Relaxed surfaces of Ni2GaSn (P21)

Miller indices refer to the conventional cell with roughly a = 4.8 Å, b = 4.8 Å, c = 4.8 Å, beta = 90.4°. A slab's termination, or an adsorbate's site, needn't be the most stable one. Unless it was free, the lattice is the bulk crystal's, which may come from another functional.

A (100) slab (4 Ga, 8 Ni and 4 Sn atoms), relaxed in RPBE:
16
Lattice="4.996 0 0 0 4.9849 0 0 0 22.5794" pbc="T T F"
Sn 0.839 4.035 7.018
Ni 3.424 3.069 7.701
Ga 3.243 0.658 7.86
Ni 0.962 1.671 8.212
Ni 4.709 4.413 9.56
Ga 2.117 3.474 9.686
Sn 4.529 1.872 10.348
Ni 2.032 0.816 10.591
Ni 3.079 3.308 11.988
Sn 0.582 4.365 12.231
Ga 2.994 0.982 12.893
Ni 0.402 1.921 13.02
Ni 4.149 4.164 14.367
Ga 1.868 3.151 14.72
Ni 1.687 0.577 14.879
Sn 4.271 1.543 15.561

A (100) slab with H added as an adsorbate (4 Ga, 1 H, 8 Ni and 4 Sn atoms), relaxed in RPBE with the first 9 atoms held:
17
Lattice="0 4.9849 0 -4.996 0 0 0 0 22.5794" pbc="T T F"
Sn -4.157 4.035 5.768
Ni -1.572 3.069 6.451
Ga -1.753 0.658 6.61
Ni -4.034 1.671 6.962
Ni -0.288 4.413 8.31
Ga -2.879 3.474 8.436
Sn -0.467 1.872 9.098
Ni -2.964 0.816 9.341
Ni -1.917 3.308 10.738
Sn -4.427 4.362 10.952
Ga -2 0.967 11.651
Ni -4.598 1.923 11.778
Ni -0.814 4.243 13.134
Ga -2.994 3.076 13.345
Ni -3.37 0.514 13.641
H -4.468 4.386 14.177
Sn -0.736 1.615 14.41
